Relaxed crystal structures

Ga5C4 (P-1), relaxed in r2SCAN:
{"group": "P-1", "cell": {"a": 4.247, "b": 4.891, "c": 41.046, "alpha": 87.91, "beta": 87.3, "gamma": 89.96}, "sites": [["Ga", "2i", 0.0423, 0.23, 0.0835], ["Ga", "2i", 0.0722, 0.2781, 0.8854], ["Ga", "2i", 0.0503, 0.2693, 0.9491], ["Ga", "2i", 0.1198, 0.4683, 0.8102], ["Ga", "2i", 0.1388, 0.9948, 0.7849], ["Ga", "2i", 0.3775, 0.2087, 0.1865], ["Ga", "2i", 0.4, 0.732, 0.1524], ["Ga", "2i", 0.454, 0.7484, 0.0177], ["Ga", "2i", 0.5244, 0.225, 0.1218], ["Ga", "2i", 0.4393, 0.761, 0.9549], ["C", "2i", -0.1018, 0.3616, 0.5429], ["C", "2i", -0.1018, 0.8616, 0.5429], ["C", "2i", 0.2314, 0.3617, 0.5429], ["C", "2i", 0.2314, 0.8617, 0.5429], ["C", "2i", 0.2686, -0.1117, 0.4571], ["C", "2i", 0.2686, 0.3883, 0.4571], ["C", "2i", 0.6018, 0.3884, 0.4571], ["C", "2i", 0.6018, 0.8884, 0.4571]]}

Ga5C4 (P-1), relaxed in r2SCAN:
{"group": "P-1", "cell": {"a": 4.278, "b": 4.296, "c": 50.563, "alpha": 90.71, "beta": 88.74, "gamma": 120}, "sites": [["Ga", "2i", 0.1538, 0.3125, 0.0077], ["Ga", "2i", 0.6461, 0.3127, 0.0383], ["Ga", "2i", 0.3314, 0.6891, 0.0538], ["Ga", "2i", 0.8234, 0.6888, 0.0844], ["Ga", "2i", 0.1312, 0.3134, 0.0999], ["Ga", "2i", 0.626, 0.3165, 0.1306], ["Ga", "2i", 0.3107, 0.6919, 0.146], ["Ga", "2i", 0.8032, 0.695, 0.1767], ["Ga", "2i", 0.1122, 0.3198, 0.1925], ["Ga", "2i", 0.604, 0.3111, 0.223], ["Ga", "2i", 0.2882, 0.6891, 0.2388], ["Ga", "2i", 0.7587, 0.6614, 0.271], ["Ga", "2i", 0.0723, 0.293, 0.2839], ["Ga", "2i", 0.7281, 0.4139, 0.3227], ["Ga", "2i", 0.4133, 0.7555, 0.325], ["C", "2i", 0.0096, -0.0005, 0.4651], ["C", "2i", 0.343, 0.6662, 0.4651], ["C", "2i", 0.6763, 0.3329, 0.4651], ["C", "2i", 0.3431, -0.0006, 0.4651], ["C", "2i", 0.0097, 0.3327, 0.4651], ["C", "2i", 0.6764, 0.6661, 0.4651], ["C", "2i", 0.0253, 0.0003, 0.3952], ["C", "2i", 0.3586, 0.6669, 0.3952], ["C", "2i", 0.6919, 0.3336, 0.3953], ["C", "2i", 0.6919, 0.0004, 0.3952], ["C", "2i", 0.025, 0.6671, 0.3952], ["C", "2i", 0.3584, 0.3336, 0.3952]]}

Ga5C4 (P21/c), relaxed in r2SCAN:
{"group": "P2_1/a", "cell": {"a": 4.251, "b": 4.868, "c": 54.478, "beta": 90.15}, "sites": [["Ga", "4e", 0.0007, 0.0809, 0.0219], ["Ga", "4e", 0.0016, 0.5807, 0.0484], ["Ga", "4e", 0.0031, 0.4181, 0.0921], ["Ga", "4e", 0.004, 0.9189, 0.1186], ["Ga", "4e", 0.0056, 0.0828, 0.1623], ["Ga", "4e", 0.0064, 0.581, 0.1891], ["Ga", "4e", 0.008, 0.4169, 0.2331], ["Ga", "4e", 0.0089, 0.9182, 0.2605], ["Ga", "4e", 0.0104, 0.0871, 0.305], ["Ga", "4e", 0.011, 0.5989, 0.3335], ["C", "4e", 0.2479, 0.125, 0.4676], ["C", "4e", 0.2479, 0.625, 0.4676], ["C", "4e", 0.5809, 0.125, 0.4676], ["C", "4e", 0.5809, 0.625, 0.4676], ["C", "4e", 0.5778, 0.125, 0.4028], ["C", "4e", 0.5778, 0.625, 0.4029], ["C", "4e", 0.9108, 0.125, 0.4028], ["C", "4e", 0.9107, 0.625, 0.4029]]}

Ga5C4 (P2/m), relaxed in r2SCAN:
{"group": "P2/m", "cell": {"a": 4.207, "b": 2.538, "c": 104.06, "beta": 89.21}, "sites": [["Ga", "2m", -0.0041, 0, 0.0121], ["Ga", "2n", 0.4921, 0.5, 0.0235], ["Ga", "2n", 0.4839, 0.5, 0.0477], ["Ga", "2m", 0.9801, 0, 0.059], ["Ga", "2m", -0.0281, 0, 0.0832], ["Ga", "2n", 0.468, 0.5, 0.0946], ["Ga", "2n", 0.4599, 0.5, 0.1188], ["Ga", "2m", 0.956, 0, 0.1301], ["Ga", "2m", -0.0521, 0, 0.1543], ["Ga", "2n", 0.444, 0.5, 0.1657], ["Ga", "2n", 0.4359, 0.5, 0.1899], ["Ga", "2m", 0.9321, 0, 0.2013], ["Ga", "2m", -0.076, 0, 0.2255], ["Ga", "2n", 0.4201, 0.5, 0.2369], ["Ga", "2n", 0.412, 0.5, 0.2611], ["Ga", "2m", 0.9081, 0, 0.2725], ["Ga", "2m", -0.1, 0, 0.2967], ["Ga", "2n", 0.396, 0.5, 0.3084], ["Ga", "2n", 0.3877, 0.5, 0.3328], ["Ga", "2m", 0.8835, 0, 0.3455], ["C", "2m", 0.0059, 0, 0.483], ["C", "2m", 0.3411, 0, 0.483], ["C", "2n", 0.5059, 0.5, 0.483], ["C", "2n", 0.8411, 0.5, 0.483], ["C", "2m", 0.0103, 0, 0.449], ["C", "2m", 0.6751, 0, 0.449], ["C", "2n", 0.5103, 0.5, 0.449], ["C", "2n", 0.1751, 0.5, 0.449], ["C", "2m", 0.0285, 0, 0.415], ["C", "2m", 0.3637, 0, 0.415], ["C", "2n", 0.5285, 0.5, 0.415], ["C", "2n", 0.8637, 0.5, 0.415], ["C", "2m", 0.0419, 0, 0.3811], ["C", "2m", 0.7066, 0, 0.3811], ["C", "2n", 0.5418, 0.5, 0.3811], ["C", "2n", 0.2067, 0.5, 0.3811]]}

Ga5C4 (C2), relaxed in r2SCAN:
{"group": "C2", "cell": {"a": 4.27, "b": 7.424, "c": 51.273, "beta": 92.5}, "sites": [["Ga", "4c", 0.7578, 0.6528, 0.015], ["Ga", "4c", 0.7659, 0.3407, 0.0305], ["Ga", "4c", 0.7817, 0.84, 0.0606], ["Ga", "4c", 0.7897, 0.1524, 0.076], ["Ga", "4c", 0.8055, 0.6534, 0.1063], ["Ga", "4c", 0.8135, 0.341, 0.1216], ["Ga", "4c", 0.8294, 0.8409, 0.152], ["Ga", "4c", 0.8375, 0.1534, 0.1674], ["Ga", "4c", 0.8535, 0.6542, 0.198], ["Ga", "4c", 0.8613, 0.3417, 0.213], ["Ga", "4c", 0.8778, 0.8395, 0.2444], ["Ga", "4c", 0.8855, 0.156, 0.259], ["Ga", "4c", 0.9023, 0.6546, 0.2911], ["Ga", "4c", 0.9124, 0.3238, 0.3103], ["Ga", "4c", 0.9221, 0.9819, 0.3287], ["C", "4c", -0.0171, 0.0145, 0.4656], ["C", "4c", -0.0171, 0.3478, 0.4656], ["C", "4c", -0.0171, 0.6812, 0.4656], ["C", "4c", 0.3163, 0.0145, 0.4656], ["C", "4c", 0.3163, 0.3478, 0.4656], ["C", "4c", 0.3163, 0.6812, 0.4656], ["C", "4c", 0.2838, 0.0147, 0.3967], ["C", "4c", 0.2838, 0.348, 0.3967], ["C", "4c", 0.2838, 0.6813, 0.3967], ["C", "4c", 0.6173, 0.0147, 0.3967], ["C", "4c", 0.6173, 0.348, 0.3967], ["C", "4c", 0.6173, 0.6813, 0.3967]]}

Ga5C4 (P63/mmc), relaxed in r2SCAN:
{"group": "P6_3/mmc", "cell": {"a": 3.345, "c": 23.015}, "sites": [["Ga", "2c", "1/3", "2/3", 0.25], ["Ga", "4e", 0, 0, 0.1538], ["Ga", "4f", "1/3", "2/3", 0.0448], ["C", "2a", 0, 0, 0], ["C", "2b", 0, 0, 0.25], ["C", "4f", "1/3", "2/3", 0.13]]}

Ga5C4 (P-1), relaxed in r2SCAN:
{"group": "P-1", "cell": {"a": 4.912, "b": 4.911, "c": 37.733, "alpha": 90.16, "beta": 91.7, "gamma": 120.03}, "sites": [["Ga", "2i", 0.1775, -0.1593, 0.0355], ["Ga", "2i", 0.5109, 0.5074, 0.0356], ["Ga", "2i", 0.8442, 0.174, 0.0357], ["Ga", "2i", 0.5487, -0.1406, 0.101], ["Ga", "2i", 0.8822, 0.5263, 0.101], ["Ga", "2i", 0.2155, 0.1928, 0.101], ["Ga", "2i", 0.2371, 0.2061, 0.1721], ["Ga", "2i", 0.5706, 0.873, 0.1721], ["Ga", "2i", 0.9036, 0.5395, 0.1721], ["Ga", "2i", 0.5953, 0.226, 0.2368], ["Ga", "2i", 0.9288, 0.8926, 0.2368], ["Ga", "2i", 0.262, 0.5594, 0.2367], ["Ga", "2i", 0.9476, -0.0993, 0.3071], ["Ga", "2i", 0.2807, 0.5667, 0.3069], ["Ga", "2i", 0.6141, 0.2339, 0.3071], ["C", "2i", 0.1667, 0.3333, 0.5], ["C", "2i", 0.6667, 0.3333, 0.5], ["C", "2i", 0.1667, 0.8333, 0.5], ["C", "2i", 0.6667, 0.8333, 0.5], ["C", "2i", 0.1466, 0.3202, 0.4065], ["C", "2i", 0.6466, 0.3202, 0.4065], ["C", "2i", 0.1466, 0.8202, 0.4065], ["C", "2i", 0.6466, 0.8202, 0.4065], ["C", "2i", -0.02, -0.0131, 0.4065], ["C", "2i", 0.48, -0.0132, 0.4065], ["C", "2i", -0.02, 0.4869, 0.4065], ["C", "2i", 0.48, 0.4869, 0.4065]]}

Ga5C4 (P21/c), relaxed in r2SCAN:
{"group": "P2_1/a", "cell": {"a": 4.255, "b": 4.871, "c": 53.924, "beta": 89.22}, "sites": [["Ga", "4e", 0.7478, 0.5806, 0.0134], ["Ga", "4e", 0.7393, 0.419, 0.0575], ["Ga", "4e", 0.7352, 0.9192, 0.0843], ["Ga", "4e", 0.7254, 0.0812, 0.1285], ["Ga", "4e", 0.7221, 0.5818, 0.1553], ["Ga", "4e", 0.7118, 0.4176, 0.1995], ["Ga", "4e", 0.7102, 0.9126, 0.2263], ["Ga", "4e", 0.6877, 0.0792, 0.2706], ["Ga", "4e", 0.7104, 0.575, 0.3002], ["Ga", "4e", 0.759, 0.0828, 0.3328], ["C", "4e", 0.2554, 0.125, 0.4673], ["C", "4e", 0.2554, 0.625, 0.4673], ["C", "4e", 0.5883, 0.125, 0.4673], ["C", "4e", 0.5883, 0.625, 0.4673], ["C", "4e", 0.2668, 0.125, 0.4019], ["C", "4e", 0.2667, 0.625, 0.4018], ["C", "4e", 0.9339, 0.125, 0.4019], ["C", "4e", 0.9338, 0.625, 0.4019]]}

Ga5C4 (P-1), relaxed in r2SCAN:
{"group": "P-1", "cell": {"a": 4.282, "b": 4.858, "c": 53.63, "alpha": 91.27, "beta": 89.26, "gamma": 89.99}, "sites": [["Ga", "2i", 0.7615, 0.0884, 0.011], ["Ga", "2i", 0.4762, 0.5917, 0.0241], ["Ga", "2i", -0.0013, 0.4265, 0.0462], ["Ga", "2i", 0.7121, 0.9303, 0.0592], ["Ga", "2i", 0.2346, 0.1062, 0.0813], ["Ga", "2i", -0.0522, 0.6082, 0.0943], ["Ga", "2i", 0.4705, 0.4428, 0.1164], ["Ga", "2i", 0.181, 0.9479, 0.1294], ["Ga", "2i", 0.7031, 0.1215, 0.1515], ["Ga", "2i", 0.4137, 0.6251, 0.1645], ["Ga", "2i", -0.0639, 0.4588, 0.1866], ["Ga", "2i", 0.6423, 0.964, 0.1996], ["Ga", "2i", 0.1626, 0.1365, 0.2216], ["Ga", "2i", -0.1268, 0.6389, 0.2347], ["Ga", "2i", 0.3959, 0.4696, 0.2568], ["Ga", "2i", 0.1154, 0.9614, 0.2702], ["Ga", "2i", 0.6317, 0.1543, 0.2909], ["Ga", "2i", 0.4066, 0.6645, 0.3065], ["Ga", "2i", -0.0703, 0.4439, 0.326], ["Ga", "2i", 0.8318, 0.9433, 0.3368], ["C", "2i", 0.0037, -0.0074, 0.4671], ["C", "2i", 0.0037, 0.4926, 0.4671], ["C", "2i", 0.3362, -0.0074, 0.4671], ["C", "2i", 0.3362, 0.4926, 0.4671], ["C", "2i", 0.5037, 0.2426, 0.4671], ["C", "2i", 0.5037, 0.7426, 0.4671], ["C", "2i", 0.8362, 0.2426, 0.4671], ["C", "2i", 0.8362, 0.7426, 0.4671], ["C", "2i", 0.0167, -0.0228, 0.4014], ["C", "2i", 0.0166, 0.4772, 0.4014], ["C", "2i", 0.684, -0.0228, 0.4014], ["C", "2i", 0.684, 0.4772, 0.4014], ["C", "2i", 0.5165, 0.2273, 0.4014], ["C", "2i", 0.5165, 0.7271, 0.4014], ["C", "2i", 0.184, 0.2272, 0.4014], ["C", "2i", 0.1841, 0.7271, 0.4014]]}

Ga5C4 (P21), relaxed in r2SCAN:
{"group": "P2_1", "cell": {"a": 4.286, "b": 4.876, "c": 52.642, "beta": 92.56}, "sites": [["Ga", "2a", 0.8575, 0.5825, 0.0064], ["Ga", "2a", 0.399, 0.4156, 0.0294], ["Ga", "2a", 0.1134, 0.9156, 0.0418], ["Ga", "2a", 0.6548, 0.0824, 0.0649], ["Ga", "2a", 0.3708, 0.5823, 0.0776], ["Ga", "2a", 0.9124, 0.4157, 0.1007], ["Ga", "2a", 0.6256, 0.9149, 0.1131], ["Ga", "2a", 0.1669, 0.0813, 0.1361], ["Ga", "2a", 0.8815, 0.58, 0.1489], ["Ga", "2a", 0.4236, 0.4144, 0.1721], ["Ga", "2a", 0.134, 0.9137, 0.1842], ["Ga", "2a", 0.6753, 0.0788, 0.2074], ["Ga", "2a", 0.3958, 0.5844, 0.2202], ["Ga", "2a", 0.9377, 0.4107, 0.2425], ["Ga", "2a", 0.6429, 0.9209, 0.2558], ["Ga", "2a", 0.1904, 0.0912, 0.28], ["Ga", "2a", 0.8965, 0.5707, 0.2896], ["Ga", "2a", 0.4422, 0.5091, 0.3172], ["Ga", "2a", 0.0973, 0.9079, 0.3259], ["Ga", "2a", 0.6125, 0.086, 0.3389], ["C", "2a", -0.016, 0.0566, 0.4665], ["C", "2a", -0.016, 0.5566, 0.4665], ["C", "2a", 0.3167, 0.0566, 0.4665], ["C", "2a", 0.3167, 0.5566, 0.4665], ["C", "2a", 0.484, 0.3066, 0.4665], ["C", "2a", 0.484, 0.8066, 0.4665], ["C", "2a", 0.8167, 0.3066, 0.4665], ["C", "2a", 0.8167, 0.8066, 0.4665], ["C", "2a", 0.2773, 0.0552, 0.3995], ["C", "2a", 0.2777, 0.5553, 0.3995], ["C", "2a", 0.6102, 0.0552, 0.3993], ["C", "2a", 0.6104, 0.5553, 0.3995], ["C", "2a", 0.7778, 0.3056, 0.3994], ["C", "2a", 0.7778, 0.8049, 0.3995], ["C", "2a", 0.1105, 0.3054, 0.3995], ["C", "2a", 0.1105, 0.8051, 0.3995]]}

Ga5C4 (P-1), relaxed in r2SCAN:
{"group": "P-1", "cell": {"a": 4.28, "b": 4.861, "c": 27.849, "alpha": 92.43, "beta": 96.57, "gamma": 90}, "sites": [["Ga", "2i", 0.0743, 0.4421, 0.0887], ["Ga", "2i", 0.1833, 0.6538, 0.1835], ["Ga", "2i", 0.0591, 0.0229, 0.7466], ["Ga", "2i", 0.1126, 0.866, 0.8435], ["Ga", "2i", 0.254, 0.0917, 0.021], ["Ga", "2i", 0.3801, 0.9481, 0.1146], ["Ga", "2i", 0.4431, 0.2121, 0.2911], ["Ga", "2i", 0.3045, 0.5254, 0.7773], ["Ga", "2i", 0.5513, 0.7201, 0.3113], ["Ga", "2i", 0.4363, 0.4037, 0.9532], ["C", "2i", 0.0475, 0.0157, 0.5639], ["C", "2i", 0.0475, 0.5159, 0.5639], ["C", "2i", 0.2149, 0.2658, 0.5639], ["C", "2i", 0.2149, 0.7658, 0.5639], ["C", "2i", 0.2851, 0.4842, 0.4361], ["C", "2i", 0.285, 0.9843, 0.4361], ["C", "2i", 0.4523, 0.7342, 0.4362], ["C", "2i", 0.4524, 0.2342, 0.4361]]}
